Relaxed structures: P63/mmc MoSe2(0001) on R-3m TlBiS2(01-12)

10 cells of MoSe2(0001) on 3 of TlBiS2(01-12), with [5-4-10] along [20-2-1]; the film is strained by +3.7% and −3.4% in the plane and +0.3% along its normal. The learned potential PET-MAD placed the film on the substrate, for up to three pairs of terminations. DFT then relaxed up to 6 Å on each side of the interface, with the rest of the substrate held and the rest of the film rigid, and the same atoms of each slab alone.

The interface (21 Bi, 40 Mo, 42 S, 80 Se and 21 Tl atoms), relaxed in r2SCAN+rVV10:
204
Lattice="4.1005 7.7228 0 -8.201 7.7228 0 0 0 64" pbc="T T F"
S -4.104 6.053 7.389
S -0.004 6.053 7.389
S -4.104 13.776 7.389
Tl -0.004 0.903 8.599
Tl -4.105 8.626 8.599
Tl -0.004 8.626 8.599
Bi -2.056 5.088 8.841
Bi 2.044 5.088 8.841
Bi -2.056 12.81 8.841
S -6.154 7.155 10.467
S -2.054 7.155 10.467
S 2.047 7.155 10.467
S -4.101 3.895 10.64
S 0 3.895 10.64
S -4.101 11.618 10.64
Tl -2.047 2.239 12.203
Tl -6.148 9.962 12.203
Tl -2.047 9.962 12.203
Bi -4.101 6.008 12.252
Bi 0 6.008 12.252
Bi -4.101 13.731 12.252
S -2.05 5.01 13.867
S 2.05 5.01 13.867
S -2.05 12.733 13.867
S 0 0.638 14.032
S -4.101 8.361 14.032
S 0 8.361 14.032
Tl 0 3.368 15.639
Bi -6.151 7.23 15.639
Bi -2.05 7.23 15.639
Bi 2.05 7.23 15.639
Tl -4.101 11.091 15.639
Tl 0 11.091 15.639
S -4.101 6.099 17.247
S 0 6.099 17.247
S -4.101 13.822 17.247
S -6.151 9.449 17.412
S -2.05 9.449 17.412
S 2.05 9.449 17.412
Bi 0 0.596 19.02
Tl -2.05 4.457 19.02
Tl 2.05 4.457 19.02
Bi -4.101 8.318 19.02
Bi 0 8.318 19.02
Tl -2.05 12.18 19.02
S -6.151 7.187 20.627
S -2.05 7.187 20.627
S 2.05 7.187 20.627
S 0 2.815 20.792
S -4.101 10.538 20.792
S 0 10.538 20.792
Tl -4.101 5.546 22.4
Tl 0 5.546 22.4
Bi -6.151 9.407 22.4
Bi -2.05 9.407 22.4
Bi 2.05 9.407 22.4
Tl -4.101 13.268 22.4
S 0 0.553 24.008
S -4.101 8.276 24.008
S 0 8.276 24.008
S -2.05 3.904 24.172
S 2.05 3.904 24.172
S -2.05 11.627 24.172
Bi 0.002 2.881 25.779
Tl -6.144 6.712 25.835
Tl -2.051 6.708 25.837
Tl 2.061 6.706 25.835
Bi -4.1 10.605 25.777
Bi 0.004 10.604 25.776
S -0.013 5.038 27.346
S -4.117 5.025 27.373
S -4.086 12.752 27.371
S -6.156 9.505 27.573
S -2.051 9.487 27.587
S 2.054 9.494 27.57
Bi 2.042 3.902 29.147
Bi -2.042 11.607 29.145
Bi -2.042 3.884 29.154
Tl 0.004 0.278 29.488
Tl -4.109 8.013 29.49
Tl 0.017 7.992 29.48
S -4.141 10.591 30.534
S 0.031 10.557 30.545
S -0.001 2.849 30.554
Se -1.704 3.412 33.486
Se 0.771 5.719 33.474
Se -2.513 6.49 33.487
Se -5.783 7.261 33.486
Se 3.233 8.036 33.472
Se -0.058 8.797 33.493
Se -3.31 9.569 33.515
Se -6.583 10.358 33.489
Se -0.886 11.909 33.508
Se -4.142 12.674 33.491
Mo 0.202 3.91 35.126
Mo -3.087 4.686 35.147
Mo 2.662 6.231 35.135
Mo -0.619 6.996 35.143
Mo -7.175 8.553 35.129
Mo 1.84 9.319 35.127
Mo -4.708 10.866 35.145
Mo -3.896 7.772 35.153
Mo -1.433 10.091 35.152
Mo -2.265 13.187 35.158
Se -1.687 3.398 36.786
Se 0.773 5.712 36.786
Se -2.507 6.487 36.801
Se -5.795 7.276 36.799
Se 3.233 8.042 36.781
Se -0.039 8.803 36.795
Se -3.324 9.581 36.807
Se -6.61 10.356 36.788
Se -0.871 11.9 36.808
Se -4.158 12.675 36.802
Se 0.13 3.891 40.091
Se -3.15 4.663 40.091
Se 2.59 6.208 40.091
Se -0.69 6.98 40.091
Se -3.97 7.752 40.091
Se -7.251 8.525 40.091
Se 1.77 9.297 40.091
Se -1.51 10.069 40.091
Se -4.791 10.842 40.091
Se -2.33 13.158 40.091
Mo -1.761 3.382 41.75
Mo 0.7 5.698 41.75
Mo -2.581 6.471 41.75
Mo -5.861 7.243 41.75
Mo 3.16 8.015 41.75
Mo -0.12 8.788 41.75
Mo -3.401 9.56 41.75
Mo -6.681 10.332 41.75
Mo -0.94 11.877 41.75
Mo -4.221 12.649 41.75
Se 0.131 3.891 43.409
Se -3.15 4.663 43.409
Se 2.591 6.208 43.409
Se -0.69 6.98 43.409
Se -3.97 7.753 43.409
Se -7.25 8.525 43.409
Se 1.771 9.297 43.409
Se -1.51 10.069 43.409
Se -4.79 10.842 43.409
Se -2.33 13.159 43.409
Se -1.766 3.382 46.675
Se 0.695 5.699 46.675
Se -2.586 6.471 46.675
Se -5.866 7.244 46.675
Se 3.155 8.016 46.675
Se -0.126 8.788 46.675
Se -3.406 9.561 46.675
Se -6.686 10.333 46.675
Se -0.946 11.877 46.675
Se -4.226 12.65 46.675
Mo 0.126 3.892 48.334
Mo -3.155 4.665 48.334
Mo 2.586 6.209 48.334
Mo -0.695 6.981 48.334
Mo -3.975 7.754 48.334
Mo -7.255 8.526 48.334
Mo 1.766 9.298 48.334
Mo -1.515 10.07 48.334
Mo -4.795 10.843 48.334
Mo -2.335 13.16 48.334
Se -1.765 3.382 49.992
Se 0.695 5.699 49.992
Se -2.586 6.471 49.992
Se -5.866 7.243 49.992
Se 3.155 8.016 49.992
Se -0.125 8.788 49.992
Se -3.406 9.56 49.992
Se -6.686 10.333 49.992
Se -0.945 11.877 49.992
Se -4.226 12.649 49.992
Se 0.106 3.884 53.297
Se -3.174 4.657 53.297
Se 2.566 6.201 53.297
Se -0.714 6.973 53.297
Se -3.994 7.746 53.297
Se -7.275 8.518 53.297
Se 1.746 9.29 53.297
Se -1.534 10.062 53.297
Se -4.815 10.835 53.297
Se -2.354 13.152 53.297
Mo -1.784 3.375 54.946
Mo 0.676 5.691 54.946
Mo -2.604 6.464 54.946
Mo -5.884 7.236 54.946
Mo 3.137 8.008 54.946
Mo -0.144 8.781 54.946
Mo -3.424 9.553 54.946
Mo -6.704 10.325 54.946
Mo -0.964 11.87 54.946
Mo -4.244 12.642 54.946
Se 0.105 3.883 56.6
Se -3.176 4.656 56.6
Se 2.565 6.2 56.6
Se -0.716 6.973 56.6
Se -3.996 7.745 56.6
Se -7.277 8.517 56.6
Se 1.745 9.289 56.6
Se -1.536 10.062 56.6
Se -4.816 10.834 56.6
Se -2.356 13.151 56.6

The strained slab of P63/mmc MoSe2(0001) alone (40 Mo and 80 Se atoms), relaxed in r2SCAN+rVV10:
120
Lattice="4.1005 7.7228 0 -8.201 7.7228 0 0 0 38.4" pbc="T T F"
Se -1.709 3.414 7.661
Se 0.752 5.731 7.661
Se -2.529 6.503 7.661
Se -5.809 7.276 7.661
Se 3.212 8.048 7.661
Se -0.068 8.82 7.661
Se -3.349 9.593 7.661
Se -6.629 10.365 7.661
Se -0.888 11.909 7.661
Se -4.169 12.682 7.661
Mo 0.182 3.925 9.314
Mo -3.098 4.697 9.314
Mo 2.643 6.242 9.314
Mo -0.638 7.014 9.314
Mo -3.918 7.786 9.314
Mo -7.199 8.559 9.314
Mo 1.823 9.331 9.314
Mo -1.458 10.103 9.314
Mo -4.738 10.876 9.314
Mo -2.278 13.192 9.314
Se -1.709 3.414 10.968
Se 0.751 5.731 10.968
Se -2.529 6.503 10.968
Se -5.809 7.276 10.968
Se 3.212 8.048 10.968
Se -0.069 8.82 10.968
Se -3.349 9.593 10.968
Se -6.63 10.365 10.968
Se -0.889 11.909 10.968
Se -4.169 12.682 10.968
Se 0.147 3.911 14.255
Se -3.133 4.683 14.255
Se 2.608 6.228 14.255
Se -0.673 7 14.255
Se -3.953 7.772 14.255
Se -7.234 8.545 14.255
Se 1.788 9.317 14.255
Se -1.493 10.089 14.255
Se -4.773 10.861 14.255
Se -2.313 13.178 14.255
Mo -1.743 3.401 15.914
Mo 0.717 5.718 15.914
Mo -2.563 6.491 15.914
Mo -5.844 7.263 15.914
Mo 3.177 8.035 15.914
Mo -0.103 8.807 15.914
Mo -3.384 9.58 15.914
Mo -6.664 10.352 15.914
Mo -0.923 11.897 15.914
Mo -4.204 12.669 15.914
Se 0.148 3.911 17.573
Se -3.133 4.683 17.573
Se 2.608 6.228 17.573
Se -0.672 7 17.573
Se -3.953 7.772 17.573
Se -7.233 8.545 17.573
Se 1.788 9.317 17.573
Se -1.492 10.089 17.573
Se -4.773 10.862 17.573
Se -2.313 13.178 17.573
Se -1.748 3.402 20.84
Se 0.712 5.719 20.84
Se -2.569 6.491 20.84
Se -5.849 7.264 20.84
Se 3.172 8.036 20.84
Se -0.108 8.808 20.84
Se -3.389 9.58 20.84
Se -6.669 10.353 20.84
Se -0.928 11.897 20.84
Se -4.209 12.67 20.84
Mo 0.143 3.912 22.498
Mo -3.138 4.684 22.498
Mo 2.603 6.229 22.498
Mo -0.677 7.001 22.498
Mo -3.958 7.773 22.498
Mo -7.238 8.546 22.498
Mo 1.783 9.318 22.498
Mo -1.497 10.09 22.498
Mo -4.778 10.863 22.498
Mo -2.317 13.179 22.498
Se -1.748 3.402 24.156
Se 0.712 5.719 24.156
Se -2.568 6.491 24.156
Se -5.849 7.263 24.156
Se 3.173 8.036 24.156
Se -0.108 8.808 24.156
Se -3.388 9.58 24.156
Se -6.669 10.353 24.156
Se -0.928 11.897 24.156
Se -4.208 12.669 24.156
Se 0.123 3.904 27.461
Se -3.157 4.676 27.461
Se 2.584 6.221 27.461
Se -0.697 6.993 27.461
Se -3.977 7.766 27.461
Se -7.258 8.538 27.461
Se 1.764 9.31 27.461
Se -1.517 10.082 27.461
Se -4.797 10.855 27.461
Se -2.337 13.171 27.461
Mo -1.767 3.394 29.111
Mo 0.694 5.711 29.111
Mo -2.587 6.484 29.111
Mo -5.867 7.256 29.111
Mo 3.154 8.028 29.111
Mo -0.126 8.8 29.111
Mo -3.407 9.573 29.111
Mo -6.687 10.345 29.111
Mo -0.946 11.89 29.111
Mo -4.227 12.662 29.111
Se 0.122 3.903 30.765
Se -3.159 4.676 30.765
Se 2.582 6.22 30.765
Se -0.698 6.992 30.765
Se -3.979 7.765 30.765
Se -7.259 8.537 30.765
Se 1.762 9.309 30.765
Se -1.518 10.081 30.765
Se -4.799 10.854 30.765
Se -2.339 13.171 30.765
